Relaxed structures from a DFT study of the Σ83 (735)[11-2] symmetric tilt grain boundary in rock-salt MgO

They can include metastable forms and reference structures, such as a clean host or a free molecule. Learned potentials proposed many of the starting structures, and made any amorphous part.

One form of the boundary (65 Mg and 65 O atoms), relaxed in r2SCAN:
130
Lattice="5.1485 0 0 -0.8581 7.8176 0 -2.3261 -1.4816 31.1791" pbc="T T T"
Mg 0 0 0
O 3.431 3.203 0.236
Mg 1.715 6.404 0.459
O 0.862 1.791 0.683
Mg 4.292 4.994 0.923
O 3.43 0.376 1.158
Mg 1.712 3.574 1.39
O -0.003 6.779 1.608
Mg 4.3 2.17 1.842
O 2.573 5.366 2.088
Mg 1.713 0.752 2.305
O 0.008 3.964 2.536
Mg 3.421 7.162 2.776
O 2.57 2.538 3.011
Mg 0.868 5.75 3.219
O 0.017 1.141 3.426
Mg 3.437 4.322 3.669
O 1.682 7.515 3.935
Mg 0.845 2.899 4.219
O -0.852 6.131 4.371
Mg 3.458 1.512 4.586
O 1.729 4.662 4.905
Mg 0.818 0.122 5.053
O 4.314 3.327 5.259
Mg 2.65 6.435 5.648
O 1.755 1.862 5.89
Mg -0.011 5.16 5.882
O 4.265 0.49 6.028
Mg 2.724 3.593 6.392
O 1.015 6.589 6.893
O 3.567 5.183 7.171
Mg 2.589 0.579 7.261
Mg -0.076 1.536 7.525
O 4.022 0.068 8.509
Mg -0.358 4.631 8.615
O 1.453 1.315 8.717
Mg 2.399 6.067 8.705
O -0.998 2.827 8.943
Mg 0.518 -0.265 9.533
O 1.401 4.436 9.502
Mg 3.145 1.147 9.87
O -1.147 5.718 10.055
Mg 0.625 2.536 10.192
O 1.376 7.144 10.561
Mg 3.097 3.958 10.692
O -0.296 0.775 11.064
Mg 0.574 5.381 11.213
O 2.287 2.206 11.404
Mg 3.097 6.786 11.677
O -0.296 3.588 11.848
Mg 1.409 0.388 12.162
O 2.271 4.991 12.349
Mg -1.144 1.816 12.592
O -0.316 6.406 12.834
Mg 1.411 3.215 13.037
O 3.12 0.016 13.294
Mg -1.164 4.625 13.497
O 0.564 1.435 13.757
Mg 1.405 6.037 13.981
O 3.132 2.84 14.197
Mg -0.308 -0.365 14.438
O 0.55 4.247 14.657
Mg 2.274 1.052 14.905
O 3.122 5.66 15.126
Mg -0.302 2.464 15.363
O 1.411 -0.741 15.59
Mg 2.267 3.873 15.816
O -1.158 0.676 16.053
Mg -0.31 5.284 16.274
O 1.414 2.089 16.522
Mg 2.272 6.701 16.741
O -1.168 3.496 16.982
Mg 0.559 0.299 17.198
O 1.4 4.901 17.422
Mg 3.128 1.711 17.682
O -1.156 6.321 17.885
Mg 0.553 3.121 18.142
O 2.281 -0.07 18.345
Mg 3.109 4.52 18.587
O -0.306 1.345 18.83
Mg 0.555 5.948 19.017
O 2.261 2.748 19.331
Mg -1.132 -0.45 19.502
O -0.322 4.13 19.775
Mg 1.391 0.955 19.966
O 2.26 5.561 20.115
Mg -1.132 2.378 20.487
O 0.589 -0.808 20.618
Mg 1.339 3.8 20.987
O 3.111 0.618 21.124
Mg -1.181 5.19 21.309
Mg 1.447 6.601 21.646
O 0.563 1.9 21.677
O 2.963 3.509 22.236
Mg -0.434 0.269 22.474
O 0.511 5.022 22.462
Mg 2.322 1.705 22.564
O -2.058 6.268 22.67
Mg 2.04 4.8 23.654
Mg -0.624 5.757 23.918
O -1.603 1.153 24.009
O 0.949 -0.253 24.286
Mg -0.76 2.743 24.787
O -2.3 5.846 25.151
Mg 1.975 1.176 25.298
O 0.209 4.474 25.289
Mg -0.685 -0.099 25.532
O -2.349 3.009 25.921
Mg 1.147 6.215 26.126
O 0.236 1.674 26.274
Mg -1.493 4.824 26.593
O 2.817 0.205 26.808
Mg 1.119 3.437 26.96
O 0.282 -1.179 27.244
Mg -1.473 2.014 27.51
O 1.947 5.196 27.753
Mg 1.096 0.586 27.96
O -0.605 3.798 28.168
Mg -1.457 -0.826 28.403
O 1.957 2.372 28.643
Mg 0.251 5.584 28.874
O -0.609 0.97 29.091
Mg -2.336 4.166 29.337
O 1.967 -0.443 29.571
Mg 0.253 2.762 29.789
O -1.466 5.96 30.021
Mg -2.328 1.342 30.257
O 1.103 4.545 30.496
Mg 0.25 -0.068 30.72
O -1.467 3.133 30.943

One form of the boundary (64 Mg and 64 O atoms), relaxed in r2SCAN:
128
Lattice="5.1485 0 0 -0.8581 7.8176 0 1.2429 -1.7493 30.8565" pbc="T T T"
O 2.145 3.909 0
Mg 0.43 7.112 0.229
O 4.719 2.493 0.468
Mg 3.004 5.699 0.675
O 2.148 1.084 0.934
Mg 0.426 4.283 1.157
O 3.855 7.488 1.381
Mg 3.005 2.871 1.62
O 1.291 6.079 1.836
Mg 0.431 1.462 2.09
O 3.867 4.66 2.292
Mg 3.008 0.049 2.55
O 1.283 3.248 2.784
Mg -0.451 6.457 2.983
O 3.875 1.837 3.248
Mg 2.174 5.045 3.411
O 1.259 0.418 3.684
Mg 4.697 3.599 3.954
O 3.008 6.805 4.18
Mg 2.192 2.204 4.421
O 0.429 5.448 4.566
Mg 4.724 0.842 4.903
O 3 4.022 5.026
Mg 1.216 7.196 5.236
O 0.548 2.579 5.645
Mg 3.936 5.687 5.826
O 2.955 1.007 5.894
Mg 1.313 4.42 5.971
O 0.419 -0.162 6.607
O 2.411 5.916 7.13
Mg 1.495 1.507 7.172
O -0.1 4.799 7.298
Mg 3.743 -0.014 7.375
Mg 4.267 3.076 7.755
O 3.341 1.477 8.48
Mg 1.513 4.736 8.512
O 0.761 2.585 8.777
Mg 4.173 5.777 8.798
O 3.209 4.133 9.395
Mg 4.92 1.029 9.807
O 0.604 5.475 9.994
Mg 2.353 2.31 10.064
O 3.37 6.994 10.186
Mg 4.894 3.807 10.698
O 1.448 0.689 10.888
Mg 2.35 5.27 11.057
O 4.049 2.045 11.287
Mg -0.169 6.686 11.445
O 1.48 3.444 11.737
Mg 3.17 0.244 11.912
O 4.039 4.864 12.212
Mg 0.635 1.661 12.468
O 1.502 6.293 12.64
Mg 3.172 3.072 12.903
O 4.902 -0.129 13.105
Mg 0.625 4.5 13.358
O 2.34 1.289 13.601
Mg 3.206 5.916 13.807
O 4.91 2.705 14.047
Mg 1.481 -0.497 14.269
O 2.334 4.12 14.504
Mg 4.047 0.907 14.73
O 4.919 5.535 14.963
Mg 1.479 2.327 15.208
O 3.196 -0.875 15.428
Mg 4.054 3.741 15.649
O 0.614 0.533 15.893
Mg 1.487 5.161 16.127
O 3.199 1.948 16.352
Mg 4.052 6.565 16.588
O 0.624 3.364 16.809
Mg 2.328 0.152 17.05
O 3.193 4.779 17.255
Mg 4.908 1.569 17.498
O 0.631 6.198 17.751
Mg 2.361 2.996 17.954
O 4.031 -0.225 18.217
Mg 4.899 4.407 18.388
O 1.495 1.204 18.645
Mg 2.364 5.824 18.944
O 4.054 2.624 19.119
Mg 5.702 -0.617 19.411
O 1.484 4.023 19.57
Mg 3.183 0.799 19.8
O 4.086 5.38 19.969
Mg 0.639 2.262 20.159
O 2.164 -0.926 20.67
Mg 3.18 3.759 20.792
O 4.93 0.593 20.862
Mg 0.613 5.04 21.05
O 2.324 1.935 21.461
Mg 1.361 0.291 22.058
O 4.773 3.484 22.08
Mg 4.02 1.333 22.345
O 2.193 4.592 22.377
Mg 1.267 2.992 23.102
Mg 1.791 6.082 23.482
O 5.633 1.27 23.558
O 3.122 0.152 23.726
Mg 4.039 4.561 23.684
O 5.114 6.23 24.249
Mg 4.221 1.648 24.886
Mg 1.597 0.381 25.031
O 2.578 5.062 24.962
O 4.986 3.489 25.211
Mg 4.317 -1.128 25.62
O 2.533 2.046 25.831
Mg 0.809 5.226 25.954
O 5.104 0.621 26.29
Mg 3.342 3.865 26.435
O 2.525 -0.737 26.677
Mg 0.837 2.47 26.903
O 4.274 5.651 27.172
Mg 3.359 1.023 27.446
O 1.658 4.231 27.608
Mg 5.985 -0.388 27.873
O 4.251 2.821 28.073
Mg 2.526 6.019 28.307
O 1.667 1.408 28.565
Mg 5.103 4.607 28.766
O 4.243 -0.011 29.02
Mg 2.529 3.198 29.237
O 1.678 -1.419 29.475
Mg 5.107 1.785 29.699
O 3.386 4.985 29.922
Mg 2.53 0.369 30.182
O 0.814 3.575 30.389
Mg 5.103 -1.043 30.628

One form of the boundary (65 Mg and 65 O atoms), relaxed in r2SCAN:
130
Lattice="5.1485 0 0 -0.8581 7.8176 0 -1.3436 -0.6308 31.3563" pbc="T T T"
O 2.145 3.909 0
Mg 0.427 7.107 0.232
O 4.718 2.494 0.453
Mg 3.006 5.696 0.695
O 2.147 1.081 0.928
Mg 0.419 4.279 1.16
O 3.864 7.494 1.382
Mg 3.002 2.878 1.622
O 1.293 6.076 1.85
Mg 0.442 1.47 2.062
O 3.862 4.661 2.302
Mg 3.009 0.048 2.528
O 1.257 3.233 2.78
Mg -0.427 6.447 3.006
O 3.869 1.859 3.206
Mg 2.138 5.004 3.435
O 1.285 0.398 3.725
Mg -0.449 3.619 3.983
O 3.077 6.832 4.144
Mg 2.166 2.212 4.485
O 0.429 5.441 4.621
Mg 4.705 0.927 4.725
O 2.909 3.998 4.996
Mg 1.43 7.125 5.25
O 0.56 2.413 5.723
Mg 3.835 5.523 5.765
O 3.039 1.04 5.882
Mg 1.289 4.485 6.302
O 2.319 6.206 6.872
O -0.373 4.719 7.205
Mg 3.963 0.097 7.285
Mg 1.523 1.528 7.371
O -0.256 7.642 7.939
Mg 4.214 3.075 7.984
O 3.177 1.263 8.57
Mg -0.962 5.707 8.77
O 0.65 2.482 8.938
Mg 1.355 7.206 9.294
O 3.307 4.013 9.491
Mg -0.24 0.864 9.762
O 0.592 5.538 10.011
Mg 2.327 2.332 10.113
O 3.163 6.88 10.238
Mg -0.177 3.706 10.6
O 1.461 0.479 10.845
Mg 2.335 5.075 10.974
O 4.054 1.88 11.311
Mg -0.247 6.494 11.565
O 1.479 3.306 11.743
Mg 3.172 0.109 11.994
O 4.045 4.726 12.229
Mg 0.617 1.525 12.461
O 1.487 6.143 12.688
Mg 3.196 2.941 12.899
O -1.108 7.545 13.129
Mg 0.623 4.353 13.368
O 2.328 1.146 13.603
Mg 3.183 5.753 13.827
O -0.24 2.558 14.064
Mg 0.618 7.171 14.299
O 2.33 3.968 14.524
Mg 4.046 0.769 14.756
O -0.242 5.384 14.987
Mg 1.474 2.183 15.217
O 2.333 6.797 15.453
Mg -1.101 3.593 15.678
O 0.613 0.39 15.904
Mg 1.472 5.004 16.139
O 3.189 1.802 16.369
Mg -1.099 6.418 16.6
O 0.616 3.219 16.832
Mg 2.329 0.016 17.057
O 3.187 4.628 17.293
Mg -0.237 1.434 17.529
O 0.619 6.04 17.754
Mg 2.324 2.834 17.988
O 4.055 -0.358 18.228
Mg -0.25 4.245 18.457
O 1.46 1.043 18.669
Mg 2.33 5.662 18.895
O -1.098 2.461 19.128
Mg -0.225 7.078 19.362
O 1.468 3.88 19.613
Mg 3.193 0.693 19.791
O -1.107 5.307 20.045
Mg 0.612 2.111 20.383
O 1.486 6.708 20.511
Mg 3.124 3.48 20.756
O -0.216 0.307 21.118
Mg 0.619 4.855 21.243
O 2.355 1.649 21.345
Mg 3.187 6.323 21.594
O -0.36 3.173 21.865
Mg 1.592 -0.019 22.062
O 2.297 4.705 22.418
Mg 3.909 1.479 22.586
O -0.23 5.924 22.787
O 3.203 -0.455 23.417
Mg -1.267 4.112 23.372
Mg 1.423 5.659 23.985
Mg -1.016 7.09 24.071
O 3.32 2.467 24.152
O 0.628 0.981 24.484
Mg 1.657 2.702 25.054
O -0.092 6.147 25.475
Mg -0.888 1.663 25.592
O 2.387 4.774 25.633
Mg 1.517 0.062 26.106
O 0.038 3.189 26.361
Mg -1.758 6.259 26.631
O 2.518 1.746 26.735
Mg 0.781 4.975 26.871
O -0.13 0.355 27.213
Mg 3.396 3.568 27.373
O 1.662 6.789 27.631
Mg 0.809 2.183 27.921
O -0.922 5.328 28.151
Mg 3.373 0.739 28.35
O 1.69 3.954 28.576
Mg -0.062 7.139 28.828
O -0.915 2.526 29.054
Mg 2.505 5.717 29.294
O 1.654 1.111 29.506
Mg -0.055 4.309 29.734
O -0.917 -0.307 29.974
Mg 2.528 2.908 30.196
O 0.8 6.105 30.429
Mg -0.059 1.49 30.662
O -1.771 4.693 30.903
Mg 2.52 0.08 31.124
